Relaxed structures from a DFT study of B on Si's site next to a vacancy of C in SiC (P63mc)

They can include metastable forms and reference structures, such as a clean host or a free molecule. Learned potentials proposed many of the starting structures, and made any amorphous part.

A periodic cell (BC199Si199, charge +1), relaxed in r2SCAN:
399
Lattice="15.3893 0 0 -7.6947 13.3275 0 0 0 20.1545" pbc="T T T"
Si 0 0 0
Si 3.078 0 0.001
Si 6.155 0 0
Si 1.539 2.666 -0.001
Si 4.616 2.666 -0.001
Si -3.078 5.332 0
Si 0 5.332 -0.001
Si 3.078 5.331 -0.001
Si 6.155 5.332 -0.001
Si 9.234 5.332 0
Si -4.617 7.997 0.001
Si -1.54 7.997 0.001
Si 1.538 7.996 -0.001
Si 4.617 7.996 -0.001
Si 7.695 7.997 0.001
Si -6.156 10.662 0.001
Si -3.078 10.662 0.001
Si -0.001 10.662 0
Si 6.156 10.662 0
C -0.001 0 1.891
C 3.078 0 1.891
C 6.157 0 1.891
C 9.233 0 1.883
C 12.311 0 1.883
C -1.537 2.667 1.884
C 1.539 2.666 1.888
C 4.616 2.666 1.888
C 7.692 2.667 1.884
C 10.772 2.666 1.883
C -3.079 5.331 1.891
C 0 5.332 1.888
C 3.078 5.331 1.888
C 6.155 5.332 1.888
C 9.234 5.331 1.891
C -4.617 7.996 1.892
C -1.54 7.997 1.891
C 1.538 7.996 1.888
C 4.617 7.996 1.888
C 7.695 7.997 1.891
C -6.156 10.662 1.892
C -3.078 10.662 1.892
C 0 10.663 1.891
C 3.078 10.66 1.884
C 6.155 10.663 1.891
Si 0.001 1.778 2.516
Si 3.078 1.777 2.518
Si 6.155 1.778 2.516
Si 9.231 1.778 2.506
Si 12.313 1.778 2.506
Si -1.538 4.443 2.516
Si 1.539 4.443 2.517
Si 4.616 4.443 2.517
Si 7.694 4.443 2.516
Si 10.772 4.439 2.517
Si -3.078 7.107 2.521
Si 0 7.108 2.518
Si 3.078 7.108 2.517
Si 6.155 7.108 2.518
Si 9.233 7.107 2.521
Si -4.617 9.774 2.522
Si -1.538 9.774 2.521
Si 1.539 9.773 2.516
Si 4.617 9.773 2.516
Si 7.694 9.774 2.521
Si -6.157 12.44 2.521
Si -3.077 12.44 2.521
Si 0.003 12.441 2.517
Si 3.078 12.437 2.506
Si 6.152 12.441 2.517
C 0 1.778 4.412
C 3.078 1.778 4.415
C 6.155 1.778 4.412
C 9.231 1.779 4.398
C 12.314 1.779 4.398
C -1.539 4.442 4.412
C 1.539 4.443 4.414
C 4.616 4.443 4.414
C 7.694 4.442 4.412
C 10.772 4.434 4.421
C -3.078 7.104 4.42
C 0 7.108 4.415
C 3.078 7.108 4.414
C 6.155 7.108 4.415
C 9.233 7.104 4.42
C -4.617 9.774 4.419
C -1.536 9.776 4.42
C 1.539 9.773 4.412
C 4.616 9.773 4.412
C 7.691 9.776 4.42
C -6.159 12.441 4.42
C -3.075 12.441 4.42
C 0.008 12.444 4.421
C 3.078 12.436 4.398
C 6.148 12.444 4.421
Si 3.078 0.002 5.038
Si 6.161 0.003 5.038
Si 9.247 0.008 5.02
Si 12.297 0.008 5.02
Si 15.383 0.003 5.038
Si 10.772 2.65 5.02
Si -1.538 2.667 5.027
Si 1.539 2.667 5.035
Si 4.616 2.667 5.035
Si 7.693 2.667 5.027
Si 0 5.331 5.035
Si 3.078 5.331 5.035
Si 6.155 5.331 5.035
Si 9.233 5.325 5.038
Si 12.311 5.325 5.038
Si -4.617 7.995 5.039
Si -1.538 7.996 5.038
Si 1.539 7.996 5.035
Si 4.616 7.996 5.035
Si 7.693 7.996 5.038
Si -6.158 10.663 5.039
Si -3.076 10.663 5.039
Si 0.005 10.666 5.038
Si 3.078 10.661 5.027
Si 6.15 10.666 5.038
C 3.078 0.002 6.93
C 6.187 0.006 6.931
C 15.357 0.006 6.931
C 9.362 0.074 6.938
C 12.183 0.074 6.938
C 10.772 2.518 6.938
C -1.538 2.666 6.919
C 1.537 2.666 6.926
C 4.619 2.666 6.926
C 7.693 2.666 6.919
C -0.001 5.329 6.926
C 3.078 5.331 6.927
C 6.156 5.329 6.926
C 9.244 5.301 6.931
C 12.301 5.301 6.931
C -1.537 7.996 6.93
C 1.54 7.998 6.926
C 4.615 7.998 6.926
C 7.692 7.996 6.93
C 10.772 7.991 6.93
C -3.073 10.665 6.93
C 0.021 10.687 6.931
C 3.078 10.661 6.919
C 6.134 10.687 6.931
C 9.228 10.665 6.93
B 10.772 0.889 7.102
Si 7.751 0.901 7.538
Si 13.793 0.901 7.538
Si 9.251 3.499 7.538
Si 12.293 3.499 7.538
Si 1.578 11.594 7.538
Si 4.577 11.594 7.538
Si 1.526 0.891 7.554
Si 4.629 0.891 7.554
Si -0.002 3.553 7.553
Si 3.078 3.553 7.555
Si 6.157 3.553 7.553
Si -1.544 6.208 7.554
Si 1.538 6.22 7.555
Si 4.617 6.22 7.555
Si 7.699 6.208 7.554
Si 10.772 6.208 7.554
Si -3.077 8.885 7.556
Si 0.008 8.895 7.554
Si 3.078 8.887 7.553
Si 6.147 8.895 7.554
Si 9.232 8.885 7.556
Si -4.617 11.552 7.556
Si -1.529 11.557 7.554
Si 7.684 11.557 7.554
C 7.732 0.897 9.445
C 13.813 0.897 9.445
C 9.245 3.518 9.445
C 12.3 3.518 9.445
C 1.565 11.579 9.445
C 4.591 11.579 9.445
C 1.529 0.89 9.451
C 4.626 0.89 9.451
C -0.005 3.552 9.452
C 3.078 3.553 9.452
C 6.16 3.552 9.452
C -1.543 6.21 9.451
C 1.538 6.22 9.452
C 4.618 6.22 9.452
C 7.698 6.21 9.451
C 10.772 6.214 9.452
C -3.078 8.885 9.453
C 0.006 8.893 9.451
C 3.078 8.89 9.452
C 6.149 8.893 9.451
C 9.233 8.885 9.453
C -4.617 11.551 9.453
C -1.534 11.554 9.452
C 7.689 11.554 9.452
Si -1.536 2.668 10.082
Si 1.538 2.667 10.077
Si 4.617 2.667 10.077
Si 7.691 2.668 10.082
Si 10.772 2.689 10.126
Si 0.001 5.33 10.077
Si 3.078 5.331 10.076
Si 6.155 5.33 10.077
Si 9.241 5.328 10.078
Si 12.303 5.328 10.078
Si -4.617 7.997 10.076
Si -1.541 7.998 10.076
Si 1.54 7.997 10.077
Si 4.615 7.997 10.077
Si 7.696 7.998 10.076
Si -6.156 10.662 10.076
Si -3.078 10.662 10.076
Si -0.001 10.671 10.078
Si 3.078 10.658 10.082
Si 6.157 10.671 10.078
Si -4.617 13.326 10.076
Si -1.533 13.323 10.078
Si 1.519 13.316 10.126
Si 4.636 13.316 10.126
Si 7.688 13.323 10.078
C 3.078 0.001 11.963
C 6.161 0.002 11.964
C 9.243 0.006 11.984
C 12.302 0.006 11.984
C 15.384 0.002 11.964
C 1.538 2.666 11.965
C 4.617 2.666 11.965
C 7.696 2.665 11.968
C 10.772 2.655 11.984
C 13.849 2.665 11.968
C 0 5.331 11.965
C 3.078 5.331 11.965
C 6.155 5.331 11.965
C 9.234 5.326 11.964
C 12.31 5.326 11.964
C -4.617 7.995 11.964
C -1.538 7.996 11.963
C 1.539 7.997 11.965
C 4.616 7.997 11.965
C 7.693 7.996 11.963
C -6.157 10.663 11.964
C -3.077 10.663 11.964
C 0.004 10.666 11.964
C 3.078 10.664 11.968
C 6.151 10.666 11.964
Si 0.003 1.779 12.6
Si 3.078 1.778 12.597
Si 6.153 1.779 12.6
Si 9.225 1.782 12.618
Si 12.32 1.782 12.618
Si -1.536 4.444 12.6
Si 1.54 4.443 12.598
Si 4.616 4.443 12.598
Si 7.691 4.444 12.6
Si 10.772 4.452 12.605
Si -3.078 7.109 12.596
Si 0.001 7.108 12.597
Si 3.078 7.107 12.598
Si 6.155 7.108 12.597
Si 9.233 7.109 12.596
Si -4.617 9.774 12.596
Si -1.54 9.773 12.596
Si 1.539 9.77 12.6
Si 4.616 9.77 12.6
Si 7.695 9.773 12.596
Si -6.155 12.439 12.596
Si -3.079 12.439 12.596
Si -0.008 12.435 12.605
Si 3.078 12.429 12.618
Si 6.164 12.435 12.605
C 0 1.777 14.493
C 3.078 1.777 14.491
C 6.156 1.777 14.493
C 9.233 1.778 14.501
C 12.312 1.778 14.501
C -1.539 4.443 14.493
C 1.539 4.443 14.492
C 4.616 4.443 14.492
C 7.694 4.443 14.493
C 10.772 4.442 14.494
C -3.078 7.108 14.49
C 0 7.108 14.491
C 3.078 7.108 14.492
C 6.155 7.108 14.491
C 9.233 7.107 14.49
C -4.617 9.774 14.49
C -1.538 9.774 14.49
C 1.539 9.774 14.493
C 4.616 9.774 14.493
C 7.694 9.774 14.49
C -6.157 12.44 14.49
C -3.078 12.44 14.49
C 0 12.44 14.494
C 3.078 12.438 14.501
C 6.155 12.44 14.494
Si 0.002 0.001 15.118
Si 3.078 0.001 15.116
Si 6.153 0.001 15.118
Si 9.232 -0.001 15.124
Si 12.312 -0.001 15.124
Si -1.536 2.668 15.122
Si 1.54 2.666 15.117
Si 4.615 2.666 15.117
Si 7.691 2.668 15.122
Si 10.772 2.667 15.124
Si -3.076 5.333 15.118
Si 0.001 5.332 15.117
Si 3.078 5.331 15.117
Si 6.154 5.332 15.117
Si 9.231 5.333 15.118
Si -4.617 7.997 15.116
Si -1.539 7.996 15.116
Si 1.539 7.995 15.117
Si 4.616 7.995 15.117
Si 7.694 7.996 15.116
Si -6.156 10.662 15.116
Si -3.078 10.662 15.116
Si -0.001 10.66 15.118
Si 3.078 10.658 15.122
Si 6.156 10.66 15.118
C 0 0 17.005
C 3.078 0 17.004
C 6.155 0 17.005
C 9.233 0 17.007
C 12.312 0 17.007
C -1.538 2.666 17.006
C 1.539 2.665 17.004
C 4.616 2.665 17.004
C 7.693 2.666 17.006
C 10.772 2.666 17.007
C -3.078 5.332 17.005
C 0 5.332 17.004
C 3.078 5.331 17.004
C 6.156 5.332 17.004
C 9.233 5.332 17.005
C -4.617 7.997 17.004
C -1.54 7.997 17.004
C 1.538 7.997 17.004
C 4.617 7.997 17.004
C 7.695 7.997 17.004
C -6.156 10.662 17.004
C -3.078 10.662 17.004
C -0.001 10.662 17.005
C 3.078 10.661 17.006
C 6.156 10.662 17.005
Si 1.539 0.889 17.636
Si 4.616 0.889 17.636
Si 7.693 0.889 17.637
Si 10.772 0.889 17.637
Si 13.852 0.889 17.637
Si 0.001 3.555 17.636
Si 3.078 3.554 17.636
Si 6.154 3.555 17.636
Si 9.232 3.556 17.637
Si 12.312 3.556 17.637
Si -1.539 6.22 17.636
Si 1.539 6.22 17.636
Si 4.616 6.22 17.636
Si 7.694 6.22 17.636
Si 10.772 6.221 17.636
Si -3.078 8.885 17.636
Si -0.001 8.885 17.636
Si 3.078 8.883 17.636
Si 6.156 8.885 17.636
Si 9.234 8.885 17.636
Si 1.538 11.549 17.637
Si 4.617 11.549 17.637
Si -4.617 11.55 17.636
Si -1.54 11.55 17.636
Si 7.695 11.55 17.636
C 1.539 0.888 19.532
C 4.616 0.888 19.532
C 7.693 0.889 19.53
C 10.772 0.889 19.529
C 13.851 0.889 19.53
C 0.001 3.555 19.53
C 3.078 3.554 19.53
C 6.154 3.555 19.53
C 9.233 3.555 19.53
C 12.312 3.555 19.53
C -1.54 6.22 19.532
C 1.539 6.22 19.53
C 4.617 6.22 19.53
C 7.695 6.22 19.532
C 10.772 6.22 19.531
C -3.078 8.885 19.532
C -0.001 8.885 19.532
C 3.078 8.884 19.53
C 6.156 8.885 19.532
C 9.234 8.885 19.532
C 1.538 11.55 19.53
C 4.617 11.55 19.53
C -4.617 11.55 19.532
C -1.54 11.551 19.531
C 7.695 11.551 19.531
Si 9.232 0 20.15
Si 12.312 0 20.15
Si 10.772 2.667 20.15
Si -1.537 2.667 20.151
Si 7.693 2.667 20.151
Si 3.078 10.66 20.151

A periodic cell (BC199Si199, net moment 1 μB), relaxed in r2SCAN:
399
Lattice="15.3893 0 0 -7.6947 13.3275 0 0 0 20.1545" pbc="T T T"
Si 0 0 -0.001
Si 6.155 0 -0.001
Si 9.232 -0.001 0.001
Si 12.312 -0.001 0.001
Si -1.538 2.664 0
Si 1.539 2.666 0
Si 4.616 2.666 0
Si 7.693 2.664 0
Si 10.772 2.664 0
Si -3.078 5.329 -0.001
Si 0 5.331 0
Si 3.078 5.332 0.001
Si 6.155 5.331 0
Si 9.233 5.329 -0.001
Si 1.539 7.998 0.001
Si 4.617 7.998 0.001
Si 0 10.663 -0.001
Si 3.078 10.663 0.001
Si 6.155 10.663 -0.001
C 0.001 -0.001 1.889
C 6.155 -0.001 1.889
C -1.538 2.663 1.89
C 1.539 2.664 1.889
C 4.616 2.664 1.889
C 7.693 2.663 1.89
C 10.772 2.663 1.89
C 0.001 5.329 1.89
C 3.078 5.33 1.892
C 6.154 5.329 1.89
C 9.233 5.327 1.888
C 12.312 5.327 1.888
C -1.539 7.993 1.886
C 1.539 7.997 1.891
C 4.616 7.997 1.891
C 7.694 7.993 1.886
C 10.772 7.992 1.884
C -3.077 10.66 1.885
C 0 10.663 1.889
C 3.078 10.662 1.892
C 6.155 10.663 1.889
C 9.233 10.66 1.885
C -4.617 13.326 1.887
C 1.537 13.326 1.892
C 4.618 13.326 1.892
Si 0.002 1.775 2.522
Si 3.078 1.776 2.519
Si 6.153 1.775 2.522
Si 9.232 1.775 2.521
Si 12.312 1.775 2.521
Si -1.538 4.44 2.52
Si 1.539 4.44 2.523
Si 4.616 4.44 2.523
Si 7.693 4.44 2.52
Si 10.772 4.44 2.519
Si -3.077 7.104 2.516
Si 0.001 7.106 2.519
Si 3.078 7.108 2.521
Si 6.155 7.106 2.519
Si 9.233 7.104 2.516
Si -4.617 9.769 2.511
Si -1.537 9.77 2.514
Si 1.538 9.774 2.522
Si 4.617 9.774 2.522
Si 7.692 9.77 2.514
Si -6.156 12.437 2.517
Si -3.078 12.437 2.517
Si -0.003 12.439 2.524
Si 3.078 12.439 2.523
Si 6.158 12.439 2.524
C 0.004 1.774 4.42
C 3.078 1.774 4.414
C 6.151 1.774 4.42
C 9.232 1.775 4.417
C 12.313 1.775 4.417
C -1.537 4.438 4.416
C 1.54 4.438 4.42
C 4.615 4.438 4.42
C 7.692 4.438 4.416
C 10.772 4.438 4.415
C -3.077 7.101 4.411
C 0.002 7.104 4.415
C 3.078 7.109 4.417
C 6.153 7.104 4.415
C 9.232 7.101 4.411
C -4.617 9.763 4.403
C -1.535 9.766 4.407
C 1.537 9.776 4.42
C 4.618 9.776 4.42
C 7.691 9.766 4.406
C -6.155 12.433 4.412
C -3.079 12.433 4.412
C -0.007 12.44 4.424
C 3.078 12.44 4.42
C 6.162 12.44 4.424
Si 9.23 -0.001 5.043
Si 12.315 -0.001 5.043
Si -1.536 2.661 5.041
Si 1.542 2.659 5.047
Si 4.613 2.659 5.047
Si 7.691 2.661 5.041
Si 10.772 2.662 5.039
Si 0.002 5.327 5.04
Si 3.078 5.331 5.041
Si 6.154 5.327 5.04
Si 9.232 5.325 5.037
Si 12.312 5.325 5.037
Si -1.538 7.991 5.034
Si 1.538 7.997 5.04
Si 4.617 7.997 5.04
Si 7.694 7.991 5.034
Si 10.772 7.987 5.03
Si -3.079 10.652 5.021
Si -0.006 10.662 5.042
Si 3.078 10.663 5.043
Si 6.161 10.662 5.042
Si 9.234 10.652 5.021
Si -4.617 13.321 5.032
Si 0.011 0 5.051
Si 6.144 0 5.051
C 9.226 -0.001 6.933
C 12.318 -0.001 6.933
C -1.533 2.659 6.93
C 1.547 2.657 6.941
C 4.608 2.657 6.941
C 7.689 2.659 6.93
C 10.772 2.659 6.929
C 0.003 5.325 6.93
C 3.078 5.336 6.93
C 6.152 5.325 6.93
C 9.231 5.321 6.927
C 12.313 5.321 6.927
C -1.539 7.987 6.924
C 1.536 8 6.93
C 4.619 8 6.93
C 7.694 7.987 6.924
C 10.772 7.982 6.918
C -3.072 10.637 6.902
C 9.227 10.637 6.902
C -0.013 10.664 6.935
C 3.078 10.666 6.934
C 6.168 10.664 6.935
C -4.617 13.32 6.915
C 0.025 0.001 6.95
C 6.131 0.001 6.95
Si -3.082 8.87 7.547
Si 9.237 8.87 7.547
Si -4.617 11.531 7.493
Si 1.58 0.879 7.599
Si 4.575 0.879 7.599
Si 7.678 0.882 7.565
Si 10.772 0.883 7.561
Si 13.867 0.882 7.565
Si 0.006 3.547 7.559
Si 6.149 3.547 7.559
Si 9.23 3.544 7.559
Si 12.314 3.544 7.559
Si 3.078 3.561 7.564
Si -1.538 6.212 7.557
Si 1.538 6.222 7.559
Si 4.617 6.222 7.559
Si 7.694 6.212 7.557
Si 10.772 6.206 7.555
Si -0.008 8.885 7.558
Si 3.078 8.888 7.559
Si 6.163 8.885 7.558
Si -1.567 11.546 7.563
Si 7.722 11.546 7.563
Si 1.53 11.55 7.56
Si 4.625 11.55 7.56
C -3.098 8.862 9.441
C 9.253 8.862 9.441
C 1.675 0.854 9.519
C 4.48 0.854 9.519
C 7.652 0.874 9.46
C 10.772 0.878 9.457
C 13.893 0.875 9.46
C 0.008 3.545 9.456
C 6.147 3.545 9.456
C 9.227 3.538 9.455
C 12.317 3.538 9.455
C 3.078 3.578 9.46
C -1.541 6.213 9.454
C 1.536 6.229 9.455
C 4.62 6.229 9.455
C 7.696 6.214 9.454
C 10.772 6.193 9.452
C -0.015 8.889 9.454
C 3.078 8.89 9.454
C 6.17 8.889 9.453
C -1.648 11.546 9.458
C 1.513 11.549 9.456
C 4.642 11.549 9.456
C 7.804 11.546 9.458
Si -1.528 2.654 10.079
Si 1.556 2.676 10.089
Si 4.599 2.676 10.089
Si 7.684 2.654 10.079
Si 10.772 2.656 10.078
Si 0.003 5.331 10.079
Si 3.078 5.349 10.08
Si 6.152 5.331 10.079
Si 9.231 5.316 10.077
Si 12.314 5.316 10.077
Si -1.546 7.996 10.077
Si 1.533 8.007 10.077
Si 4.622 8.007 10.077
Si 7.701 7.997 10.077
Si 10.772 7.964 10.074
Si -6.017 10.62 10.1
Si -3.217 10.62 10.1
Si -0.051 10.663 10.079
Si 3.078 10.665 10.077
Si 6.206 10.663 10.079
Si -7.62 13.325 10.091
Si -1.615 13.325 10.091
Si 1.519 13.325 10.078
Si 4.636 13.325 10.078
B 3.078 0.424 10.236
C 3.078 0.04 11.832
C 0.006 0.006 11.97
C 6.15 0.006 11.97
C 9.228 0.002 11.966
C 12.316 0.002 11.966
C -1.536 2.667 11.968
C 1.539 2.683 11.974
C 4.617 2.683 11.974
C 7.692 2.667 11.968
C 10.772 2.664 11.967
C -3.078 5.328 11.966
C -0.002 5.338 11.967
C 3.078 5.343 11.969
C 6.157 5.338 11.967
C 9.233 5.328 11.966
C -1.546 8.002 11.966
C 1.536 8.005 11.965
C 4.62 8.005 11.965
C 7.701 8.002 11.966
C 10.772 7.993 11.966
C -6.14 10.668 11.981
C -3.094 10.667 11.981
C -0.013 10.668 11.964
C 3.078 10.668 11.964
C 6.168 10.668 11.964
Si 0.003 1.783 12.598
Si 3.078 1.794 12.589
Si 6.152 1.783 12.598
Si 9.231 1.778 12.597
Si 12.313 1.778 12.597
Si -1.538 4.444 12.598
Si 7.694 4.444 12.598
Si 10.772 4.44 12.597
Si 1.538 4.456 12.602
Si 4.617 4.456 12.602
Si -3.08 7.106 12.598
Si -0.004 7.116 12.596
Si 3.078 7.119 12.597
Si 6.159 7.116 12.596
Si 9.235 7.106 12.598
Si -4.617 9.77 12.615
Si -1.548 9.781 12.596
Si 1.534 9.782 12.592
Si 4.621 9.782 12.592
Si 7.703 9.781 12.596
Si -0.008 12.444 12.596
Si 3.078 12.444 12.594
Si 6.163 12.444 12.596
Si -6.136 12.463 12.559
Si -3.098 12.463 12.559
C 0.001 1.782 14.492
C 3.078 1.778 14.485
C 6.154 1.782 14.492
C 9.232 1.779 14.493
C 12.312 1.779 14.493
C -1.538 4.445 14.493
C 1.539 4.45 14.495
C 4.616 4.45 14.495
C 7.693 4.445 14.493
C 10.772 4.443 14.493
C -3.078 7.108 14.493
C -0.001 7.113 14.492
C 3.078 7.115 14.493
C 6.156 7.113 14.492
C 9.233 7.108 14.493
C -4.617 9.768 14.501
C -1.541 9.777 14.492
C 1.537 9.78 14.489
C 4.618 9.78 14.489
C 7.697 9.777 14.492
C -6.143 12.448 14.469
C -3.091 12.448 14.469
C -0.004 12.442 14.491
C 3.078 12.443 14.49
C 6.159 12.442 14.491
Si 0.007 0.003 15.106
Si 3.078 0.004 15.111
Si 6.148 0.003 15.106
Si 9.231 0.002 15.114
Si 12.313 0.002 15.114
Si -1.538 2.668 15.116
Si 1.539 2.67 15.113
Si 4.616 2.67 15.113
Si 7.694 2.668 15.116
Si 10.772 2.666 15.116
Si -3.078 5.331 15.116
Si -0.001 5.336 15.117
Si 3.078 5.338 15.118
Si 6.156 5.336 15.117
Si 9.233 5.331 15.116
Si -1.541 8 15.115
Si 1.538 8.002 15.114
Si 4.618 8.002 15.114
Si 7.696 8 15.115
Si 10.772 7.994 15.12
Si -6.153 10.669 15.108
Si -3.081 10.669 15.108
Si -0.003 10.666 15.114
Si 3.078 10.666 15.113
Si 6.158 10.666 15.114
C 0.003 0.001 16.998
C 3.078 0.003 17.001
C 6.152 0.001 16.998
C 9.233 0.001 17.004
C 12.312 0.001 17.004
C -1.538 2.667 17.005
C 1.54 2.668 17.003
C 4.615 2.668 17.003
C 7.694 2.667 17.005
C 10.772 2.666 17.005
C -3.078 5.331 17.005
C 0 5.334 17.005
C 3.078 5.335 17.006
C 6.156 5.334 17.005
C 9.233 5.331 17.005
C -4.617 7.996 17.006
C -1.54 7.998 17.004
C 1.538 8 17.004
C 4.617 8 17.004
C 7.695 7.998 17.004
C -6.156 10.667 16.999
C -3.078 10.667 16.999
C -0.001 10.664 17.004
C 3.078 10.664 17.003
C 6.156 10.664 17.004
Si 1.539 0.89 17.633
Si 4.616 0.89 17.633
Si 7.693 0.889 17.632
Si 10.772 0.889 17.635
Si 13.852 0.889 17.632
Si 0 3.556 17.635
Si 3.078 3.557 17.635
Si 6.155 3.556 17.635
Si 9.233 3.554 17.636
Si 12.311 3.554 17.636
Si -1.54 6.221 17.635
Si 1.538 6.223 17.636
Si 4.617 6.223 17.636
Si 7.695 6.221 17.635
Si 10.772 6.219 17.636
Si -3.078 8.888 17.632
Si -0.001 8.887 17.635
Si 3.078 8.888 17.635
Si 6.156 8.887 17.635
Si 9.234 8.888 17.632
Si -4.617 11.554 17.632
Si -1.54 11.553 17.632
Si 1.538 11.552 17.634
Si 4.617 11.552 17.634
Si 7.695 11.553 17.632
C 1.539 0.889 19.529
C 4.616 0.889 19.529
C 7.694 0.888 19.529
C 10.772 0.887 19.532
C 13.851 0.888 19.529
C 0 3.554 19.531
C 3.078 3.555 19.531
C 6.155 3.554 19.531
C 9.233 3.552 19.531
C 12.311 3.552 19.531
C -1.539 6.219 19.531
C 1.539 6.221 19.532
C 4.617 6.221 19.532
C 7.694 6.219 19.531
C 10.772 6.217 19.531
C -3.078 8.886 19.528
C 0 8.886 19.531
C 3.078 8.886 19.531
C 6.155 8.886 19.531
C 9.233 8.886 19.528
C -4.617 11.551 19.528
C -1.539 11.551 19.529
C 1.539 11.551 19.531
C 4.616 11.551 19.531
C 7.694 11.551 19.529
Si 3.078 0 20.152
Si -4.617 7.995 20.15
Si -1.539 7.996 20.152
Si 7.694 7.996 20.152
Si -6.156 10.662 20.151
Si -3.078 10.662 20.151
